Relaxed structures from a DFT study of CNH adsorbed on Al-terminated γ-TiAl(110)

They can include metastable forms and reference structures, such as a clean host or a free molecule. Learned potentials proposed many of the starting structures, and made any amorphous part.

A slab (Al48CHNTi36), relaxed in rev-vdW-DF2 with the first 48 atoms held:
87
Lattice="12.1905 0 0 -4.0635 11.2331 0 0 0 22.5" pbc="T T F"
Al 0 1.404 6
Al 4.064 1.404 6
Al 8.127 1.404 6
Al 0 4.212 6
Al 4.064 4.212 6
Al 8.127 4.212 6
Al 0 7.021 6
Al 4.064 7.021 6
Al 8.127 7.021 6
Al 0 9.829 6
Al 4.064 9.829 6
Al 8.127 9.829 6
Ti 2.032 0 7.404
Ti 6.095 0 7.404
Ti 10.159 0 7.404
Ti 2.032 2.808 7.404
Ti 6.095 2.808 7.404
Ti 10.159 2.808 7.404
Ti -2.032 5.617 7.404
Ti 2.032 5.617 7.404
Ti 6.095 5.617 7.404
Ti -2.032 8.425 7.404
Ti 2.032 8.425 7.404
Ti 6.095 8.425 7.404
Al 0 1.404 8.808
Al 4.064 1.404 8.808
Al 8.127 1.404 8.808
Al 0 4.212 8.808
Al 4.064 4.212 8.808
Al 8.127 4.212 8.808
Al 0 7.021 8.808
Al 4.064 7.021 8.808
Al 8.127 7.021 8.808
Al 0 9.829 8.808
Al 4.064 9.829 8.808
Al 8.127 9.829 8.808
Ti 2.032 0 10.212
Ti 6.095 0 10.212
Ti 10.159 0 10.212
Ti 2.032 2.808 10.212
Ti 6.095 2.808 10.212
Ti 10.159 2.808 10.212
Ti -2.032 5.617 10.212
Ti 2.032 5.617 10.212
Ti 6.095 5.617 10.212
Ti -2.032 8.425 10.212
Ti 2.032 8.425 10.212
Ti 6.095 8.425 10.212
Al 0.006 1.411 11.634
Al 0.005 4.211 11.632
Al 4.058 4.208 11.629
Al 8.133 4.21 11.626
Al 0.004 7.029 11.634
Al 4.064 7.027 11.632
Al 8.12 7.004 11.621
Al -0.003 9.825 11.626
Al 8.125 9.829 11.618
Al 4.057 1.391 11.66
Al 8.132 1.39 11.655
Al 4.059 9.845 11.652
Ti 10.204 0.004 13.049
Ti -2.017 5.609 13.035
Ti 2.032 5.628 13.031
Ti 6.089 5.601 13.035
Ti -2.09 8.399 13.022
Ti 6.123 8.425 13.025
Ti -2.048 11.211 13.044
Ti 2.045 2.817 13.068
Ti 6.086 2.796 13.059
Ti 10.174 2.809 13.07
Ti 2.041 8.447 13.064
Ti 1.981 11.211 13.202
Al 8.17 4.233 14.338
Al -0.092 9.738 14.315
Al 0.022 1.407 14.369
Al 0.014 4.222 14.355
Al 4.047 4.225 14.356
Al -0.007 7.01 14.351
Al 4.074 7.019 14.356
Al 8.106 7 14.356
Al 4.144 9.808 14.357
Al 8.124 9.817 14.354
Al 8.261 1.408 14.452
Al 3.756 1.408 14.592
C 6.214 1.586 14.647
N 5.37 0.787 15.377
H 5.714 0.226 16.162

A slab (Al48CHNTi36), relaxed in rev-vdW-DF2 with the first 48 atoms held:
87
Lattice="12.1905 0 0 -4.0635 11.2331 0 0 0 22.5" pbc="T T F"
Al 0 1.404 6
Al 4.064 1.404 6
Al 8.127 1.404 6
Al 0 4.212 6
Al 4.064 4.212 6
Al 8.127 4.212 6
Al 0 7.021 6
Al 4.064 7.021 6
Al 8.127 7.021 6
Al 0 9.829 6
Al 4.064 9.829 6
Al 8.127 9.829 6
Ti 2.032 0 7.404
Ti 6.095 0 7.404
Ti 10.159 0 7.404
Ti 2.032 2.808 7.404
Ti 6.095 2.808 7.404
Ti 10.159 2.808 7.404
Ti -2.032 5.617 7.404
Ti 2.032 5.617 7.404
Ti 6.095 5.617 7.404
Ti -2.032 8.425 7.404
Ti 2.032 8.425 7.404
Ti 6.095 8.425 7.404
Al 0 1.404 8.808
Al 4.064 1.404 8.808
Al 8.127 1.404 8.808
Al 0 4.212 8.808
Al 4.064 4.212 8.808
Al 8.127 4.212 8.808
Al 0 7.021 8.808
Al 4.064 7.021 8.808
Al 8.127 7.021 8.808
Al 0 9.829 8.808
Al 4.064 9.829 8.808
Al 8.127 9.829 8.808
Ti 2.032 0 10.212
Ti 6.095 0 10.212
Ti 10.159 0 10.212
Ti 2.032 2.808 10.212
Ti 6.095 2.808 10.212
Ti 10.159 2.808 10.212
Ti -2.032 5.617 10.212
Ti 2.032 5.617 10.212
Ti 6.095 5.617 10.212
Ti -2.032 8.425 10.212
Ti 2.032 8.425 10.212
Ti 6.095 8.425 10.212
Al 0.01 1.41 11.645
Al 4.024 1.383 11.639
Al 8.134 1.404 11.619
Al -0.016 4.243 11.643
Al 4.068 4.175 11.606
Al 8.081 4.166 11.587
Al 4.098 7.025 11.595
Al 8.1 7.052 11.633
Al 4.088 9.851 11.6
Al 0.034 6.998 11.714
Al -0.018 9.791 11.669
Al 8.149 9.814 11.661
Ti 6.11 0.011 12.993
Ti 10.165 0.016 13.027
Ti 6.058 2.752 12.999
Ti 2.217 5.604 13.008
Ti 6.084 5.574 13.009
Ti 2.158 8.454 12.98
Ti 1.979 2.847 13.101
Ti 10.152 2.834 13.057
Ti 9.84 5.538 13.114
Ti 6.051 8.453 13.054
Ti -2.033 11.169 13.1
Ti -1.981 8.286 13.29
Al 8.107 1.384 14.345
Al -0.103 4.5 14.303
Al -0.033 1.414 14.384
Al 4.058 1.385 14.353
Al 7.949 4.078 14.393
Al 4.097 4.171 14.366
C -1.163 6.459 14.443
Al 4.102 7.024 14.365
Al 7.844 6.994 14.434
Al 8.055 9.831 14.354
Al 0.118 9.857 14.386
Al 4.079 9.869 14.351
Al 0.636 7.182 14.609
N -2.401 6.963 14.941
H -2.432 7.045 15.967
